Relaxed structures: In0.3125Ga0.6875P0.1875Sb0.8125/InP0.4375Sb0.5625 on GaSb(001)

Each layer is strained to the substrate's lattice, and an alloy is one quasirandom cell.

Bulk In0.3125Ga0.6875P0.1875Sb0.8125, strained in its (001) plane (11 Ga, 5 In, 3 P and 13 Sb atoms), relaxed in r2SCAN+rVV10:
32
Lattice="8.6394 0 0 0 8.6394 0 0 0 12.221" pbc="T T T"
In 4.339 8.447 0.588
In 8.632 8.617 0.719
In 4.434 4.478 0.758
Ga 8.492 4.404 0.883
Sb 2.084 4.35 2.338
P 6.542 4.463 2.265
Sb 6.448 8.517 2.36
Sb 2.196 8.629 2.431
In 6.487 2.326 3.718
Ga 6.501 6.318 3.758
Ga 2.167 2.219 3.916
Ga 2.147 6.437 3.939
Sb 4.392 6.404 5.35
Sb 4.306 2.213 5.446
Sb 8.571 6.424 5.376
Sb 0.025 2.201 5.484
Ga 4.362 8.601 6.836
Ga 8.608 8.58 6.885
Ga 4.481 4.34 6.993
Ga 8.471 4.372 7.031
Sb 2.18 4.42 8.315
P 6.45 4.354 8.408
Sb 2.18 8.502 8.36
Sb 6.47 8.632 8.426
Ga 6.476 2.338 9.752
In 2.116 2.183 9.904
Ga 6.367 6.335 9.859
Ga 2.314 6.403 9.983
P 4.363 6.401 11.255
Sb 8.632 6.358 11.34
Sb 4.44 2.197 11.385
Sb 8.476 2.326 11.474

A superlattice of the two layers (15 Ga, 33 In, 13 P and 35 Sb atoms), relaxed in r2SCAN:
96
Lattice="8.6394 0 0 0 8.6394 0 0 0 37.4545" pbc="T T T"
In 0.044 0.124 0.747
Ga 8.573 4.236 0.812
In 4.416 4.328 0.922
In 4.26 8.638 0.874
P 6.624 4.363 2.247
Sb 2.055 4.286 2.429
Sb 6.515 8.557 2.406
Sb 2.112 0.031 2.613
Ga 6.555 6.278 3.699
In 6.538 2.316 3.809
Ga 2.127 6.409 3.98
Ga 2.126 2.232 4.068
Sb 4.425 6.392 5.301
Sb 8.559 6.4 5.401
Sb 4.321 2.215 5.481
Sb 0.014 2.195 5.611
Ga 4.375 8.581 6.818
Ga 8.602 8.544 6.924
Ga 4.493 4.358 6.983
Ga 8.466 4.382 7.076
Sb 2.193 4.433 8.302
P 6.442 4.366 8.4
Sb 2.195 8.49 8.352
Sb 6.459 8.623 8.429
Ga 6.47 2.348 9.716
Ga 6.36 6.327 9.828
In 2.12 2.188 9.878
Ga 2.323 6.401 9.97
P 4.377 6.386 11.206
Sb 4.45 2.212 11.342
Sb 8.62 6.351 11.282
Sb 8.465 2.344 11.43
In 4.371 8.441 12.703
In 4.447 4.488 12.937
In 8.601 8.614 12.85
Ga 8.47 4.425 13.063
Sb 2.086 4.366 14.465
P 6.531 4.486 14.471
Sb 6.436 8.501 14.508
Sb 2.21 8.613 14.46
Ga 2.186 2.172 15.923
In 6.471 2.306 15.854
Ga 6.486 6.348 15.978
Ga 2.172 6.483 16.016
Sb 0.086 2.128 17.468
Sb 4.248 2.164 17.506
Sb 0.002 6.494 17.479
Sb 4.332 6.453 17.523
In 0.021 4.311 19.141
In 4.32 4.286 19.24
In 4.214 0.01 19.268
In 0.081 8.631 19.255
P 2.134 0.035 20.78
Sb 6.482 0.034 20.899
Sb 2.132 4.305 20.877
Sb 6.529 4.258 20.898
In 2.141 6.653 22.317
In 2.075 2.011 22.427
In 6.473 6.464 22.555
In 6.644 2.145 22.699
P 0.131 2.123 24.095
Sb 4.265 2.133 24.138
Sb 0.079 6.489 24.146
Sb 4.217 6.495 24.139
In 0.143 0.148 25.693
In 0.157 4.147 25.666
In 4.139 4.312 25.841
In 4.16 8.635 25.871
P 2.093 0.043 27.325
Sb 6.523 0.05 27.289
P 2.09 4.27 27.334
Sb 6.517 4.271 27.311
In 2.042 6.484 28.667
In 2.138 2.15 28.806
In 6.652 6.511 28.942
In 6.46 2.128 29.078
P 0.063 2.135 30.322
P 4.221 2.1 30.337
P 0.116 6.533 30.341
Sb 4.26 6.526 30.373
In 0.046 4.329 31.638
In 0.148 0.031 31.807
In 4.286 4.147 31.813
In 4.127 0.169 32.014
Sb 6.531 0.079 33.434
Sb 2.099 4.281 33.45
Sb 6.544 4.261 33.387
P 2.056 0.117 33.529
In 2.107 6.616 34.905
In 6.48 6.476 35.024
In 1.96 2.121 35.168
In 6.69 2.187 35.224
Sb 4.256 6.479 36.637
Sb 4.315 2.171 36.656
Sb 0.02 6.401 36.721
P 0.009 2.288 36.842
